Relaxed surfaces of Zr2Se3 (C2/m)

Miller indices refer to the conventional cell with roughly a = 6.5 Å, b = 11.3 Å, c = 6.7 Å, beta = 109.2°. A slab's termination, or an adsorbate's site, needn't be the most stable one. Unless it was free, the lattice is the bulk crystal's, which may come from another functional.

A (10-1) slab with N added as an adsorbate (1 N, 18 Se and 12 Zr atoms), relaxed in RPBE with the first 20 atoms held:
31
Lattice="7.7576 0 0 0 11.3841 0 0 0 20.5615" pbc="T T F"
Se 0.101 3.903 5.779
Se 0.101 7.481 5.779
Se 3.966 3.754 6.131
Se 3.966 7.63 6.131
Se 3.696 0 6.249
Se 0.061 0 6.289
Zr 1.916 2.017 6.532
Zr 2.043 5.692 6.514
Zr 5.8 5.692 6.492
Zr 1.916 9.367 6.532
Zr 3.738 0 9.031
Zr 7.617 0 9.031
Se 5.729 1.933 8.962
Zr 3.738 3.735 9.031
Se 1.769 5.692 9.014
Se 5.707 5.692 9.048
Zr 3.738 7.65 9.031
Se 5.729 9.451 8.962
Se 1.747 1.933 9.1
Se 1.747 9.451 9.1
N 7.163 7.524 11.433
Zr 5.568 2.024 11.518
Zr 1.069 6.257 11.523
Zr 5.501 5.859 11.601
Zr 5.688 9.261 11.562
Se 3.835 0.011 11.775
Se 7.453 11.365 11.786
Se 3.617 3.876 11.883
Se 3.442 7.693 11.907
Se 7.468 4.042 12.131
Se 6.942 7.488 13.408

A (10-1) slab with N added as an adsorbate (1 N, 18 Se and 12 Zr atoms), relaxed in RPBE with the first 20 atoms held:
31
Lattice="7.7576 0 0 0 11.3841 0 0 0 20.5615" pbc="T T F"
Se 0.101 3.903 5.779
Se 0.101 7.481 5.779
Se 3.966 3.754 6.131
Se 3.966 7.63 6.131
Se 3.696 0 6.249
Se 0.061 0 6.289
Zr 1.916 2.017 6.532
Zr 2.043 5.692 6.514
Zr 5.8 5.692 6.492
Zr 1.916 9.367 6.532
Zr 3.738 0 9.031
Zr 7.617 0 9.031
Se 5.729 1.933 8.962
Zr 3.738 3.735 9.031
Se 1.769 5.692 9.014
Se 5.707 5.692 9.048
Zr 3.738 7.65 9.031
Se 5.729 9.451 8.962
Se 1.747 1.933 9.1
Se 1.747 9.451 9.1
Zr 5.54 1.941 11.517
Zr 5.411 9.566 11.539
Zr 1.488 5.7 11.564
Zr 5.728 5.888 11.648
Se 3.632 0.069 11.825
Se 7.401 11.354 11.82
Se 3.685 3.899 11.918
N 7.677 6.895 11.881
Se 3.499 7.553 11.899
Se 7.37 3.789 12.353
Se 6.761 7.794 13.278

A (10-1) slab with N added as an adsorbate (1 N, 18 Se and 12 Zr atoms), relaxed in RPBE with the first 20 atoms held:
31
Lattice="7.7576 0 0 0 11.3841 0 0 0 20.5615" pbc="T T F"
Se 0.101 3.903 5.779
Se 0.101 7.481 5.779
Se 3.966 3.754 6.131
Se 3.966 7.63 6.131
Se 3.696 0 6.249
Se 0.061 0 6.289
Zr 1.916 2.017 6.532
Zr 2.043 5.692 6.514
Zr 5.8 5.692 6.492
Zr 1.916 9.367 6.532
Zr 3.738 0 9.031
Zr 7.617 0 9.031
Se 5.729 1.933 8.962
Zr 3.738 3.735 9.031
Se 1.769 5.692 9.014
Se 5.707 5.692 9.048
Zr 3.738 7.65 9.031
Se 5.729 9.451 8.962
Se 1.747 1.933 9.1
Se 1.747 9.451 9.1
N 4.079 3.915 11.054
Zr 5.56 9.651 11.584
Zr 5.3 2.284 11.732
Se 7.337 0.163 11.793
Zr 5.467 5.606 11.77
Se 3.19 7.204 11.821
Se 3.646 0.118 11.863
Zr 2.47 4.662 12.046
Se 7.545 3.861 12.13
Se 6.692 7.695 12.851
Se 4.245 4.018 13.893

A (10-1) slab (18 Se and 12 Zr atoms), relaxed in RPBE with the first 20 atoms held:
30
Lattice="7.7576 0 0 0 11.3841 0 0 0 20.5615" pbc="T T F"
Se 0.101 3.903 5.779
Se 0.101 7.481 5.779
Se 3.966 3.754 6.131
Se 3.966 7.63 6.131
Se 3.696 0 6.249
Se 0.061 0 6.289
Zr 1.916 2.017 6.532
Zr 2.043 5.692 6.514
Zr 5.8 5.692 6.492
Zr 1.916 9.367 6.532
Zr 3.738 0 9.031
Zr 7.617 0 9.031
Se 5.729 1.933 8.962
Zr 3.738 3.735 9.031
Se 1.769 5.692 9.014
Se 5.707 5.692 9.048
Zr 3.738 7.65 9.031
Se 5.729 9.451 8.962
Se 1.747 1.933 9.1
Se 1.747 9.451 9.1
Zr 5.56 2.013 11.53
Zr 5.426 5.691 11.547
Zr 5.561 9.369 11.529
Zr 1.675 5.694 11.569
Se 3.78 0 11.814
Se 7.42 0.001 11.772
Se 3.506 3.753 11.929
Se 3.508 7.632 11.93
Se 7.369 3.905 12.285
Se 7.37 7.481 12.285
